Relaxed surfaces of InAsTe3 (R3m)

Miller indices refer to the conventional cell with roughly a = 4.2 Å, c = 31.8 Å. A slab's termination, or an adsorbate's site, needn't be the most stable one. Unless it was free, the lattice is the bulk crystal's, which may come from another functional.

A (0001) slab (2 As, 2 In and 6 Te atoms), relaxed in r2SCAN+rVV10 with the first 4 atoms held:
10
Lattice="4.246 0 0 -2.123 3.6771 0 0 0 32.055" pbc="T T F"
In 2.123 1.226 13.061
Te 0 0 14.449
Te 0 2.451 17.606
As 2.123 1.226 19.103
Te 0 0 7.177
As 0 2.451 8.667
Te 2.123 1.226 10.344
Te 0 0 20.78
In 0 0 23.496
Te 0 2.451 24.896

A (11-20) slab (6 As, 6 In and 18 Te atoms), relaxed in r2SCAN+rVV10 with the first 10 atoms held:
30
Lattice="7.3542 0 0 2.4514 10.4357 0 0 0 24.9549" pbc="T T F"
Te 7.354 0.041 11.416
As 2.451 1.538 11.416
Te 4.903 3.195 11.416
In 4.903 5.932 11.416
Te 7.354 7.32 11.416
Te 3.677 0.041 13.539
As 6.129 1.538 13.539
Te 1.226 3.195 13.539
In 8.58 5.932 13.539
Te 3.677 7.32 13.539
Te 4.842 2.985 6.846
Te 7.482 7.066 6.809
Te 9.676 10.374 7.43
As 1.917 1.598 7.605
In 5.421 5.479 7.619
As 5.801 1.582 9.033
In 8.621 6.083 9.116
Te 3.469 0.09 9.198
Te 3.821 7.234 9.156
Te 0.923 3.284 9.485
Te 4.6 3.284 15.47
Te 7.146 0.09 15.757
In 4.944 6.083 15.838
Te 7.498 7.234 15.799
As 2.124 1.582 15.922
In 1.744 5.479 17.336
As 5.594 1.598 17.35
Te 5.999 10.374 17.525
Te 1.165 2.985 18.108
Te 3.804 7.066 18.146

A (10-17) slab (6 As, 6 In and 18 Te atoms), relaxed in r2SCAN+rVV10 with the first 13 atoms held:
30
Lattice="4.246 0 0 -2.123 13.51 0 0 0 30.3896" pbc="T T F"
Te 2.123 12.864 11.748
As 0 10.806 11.854
In 2.123 3.804 12.851
Te 0 5.654 12.916
Te 2.123 1.69 14.589
Te 0 11.206 14.698
As 2.123 13.141 14.695
In 0 6.139 15.691
Te 2.123 7.99 15.756
Te 0 4.025 17.429
Te 0 0.031 17.539
As 2.123 1.966 17.535
In 2.123 8.474 18.531
Te 0.002 0.803 7.293
In 0.002 12.728 8.224
Te 0.001 10.158 8.802
Te 0.001 6.354 9.253
As 2.124 8.091 9.487
Te 2.124 3.387 10.027
In 0.001 1.568 10.105
Te 2.124 8.872 12.084
Te 0 10.288 18.663
Te 2.123 6.097 19.979
Te 2.121 2.042 20.378
As 0 3.93 20.496
In 0.002 10.925 21.492
Te 2.125 12.628 21.833
As 2.123 6.636 22.581
Te -0.001 8.529 22.941
Te -0.002 4.547 23.039

A (10-17) slab (6 As, 6 In and 18 Te atoms), relaxed in r2SCAN+rVV10 with the first 13 atoms held:
30
Lattice="4.246 0 0 -2.123 13.51 0 0 0 30.3896" pbc="T T F"
Te 2.123 12.864 11.748
As 0 10.806 11.854
In 2.123 3.804 12.851
Te 0 5.654 12.916
Te 2.123 1.69 14.589
Te 0 11.206 14.698
As 2.123 13.141 14.695
In 0 6.139 15.691
Te 2.123 7.99 15.756
Te 0 4.025 17.429
Te 0 0.031 17.539
As 2.123 1.966 17.535
In 2.123 8.474 18.531
Te -0.005 0.63 7.29
Te -0.002 10.177 8.699
In 2.122 11.945 8.862
Te 0 6.319 9.289
As 2.124 7.99 9.49
In 0.001 1.564 9.851
Te 2.124 3.364 10.085
Te 2.122 8.842 12.056
Te -0.007 10.288 18.648
Te 2.233 6.104 19.985
Te 2.158 2.053 20.371
As 0.07 3.942 20.486
In -0.12 10.943 21.473
Te 2.014 12.656 21.774
As 2.486 6.652 22.584
Te 0.14 8.568 22.919
Te 0.04 4.54 23.037

A (1 0 -1 10) slab (6 As, 6 In and 18 Te atoms), relaxed in r2SCAN+rVV10 with the first 15 atoms held:
30
Lattice="4.246 0 0 0 16.0978 0 0 0 29.4176" pbc="T T F"
Te 0 3.938 11.9
Te 0 10.345 11.938
In 2.123 8.512 12.2
As 2.123 1.93 12.367
Te 0 0.026 12.713
Te 2.123 6.738 14.284
Te 2.123 13.145 14.321
In 0 11.312 14.584
As 0 4.73 14.751
Te 2.123 2.826 15.096
Te 0 9.538 16.667
Te 0 15.945 16.705
In 2.123 14.111 16.967
As 2.123 7.53 17.135
Te 0 5.626 17.48
Te 0 4.7 7.171
In 2.123 3.197 8.216
Te 2.123 0.856 9.36
Te 2.123 7.584 9.508
In 0 5.792 9.886
As 0 14.946 10.299
Te 2.123 13.202 10.505
Te 2.123 12.048 18.837
In 0 1.035 19.344
Te 2.123 2.774 19.302
As 0 10.041 19.706
Te 2.123 8.151 19.904
Te 0 15.03 21.207
As 2.123 13.101 21.271
Te 0 11.127 22.092
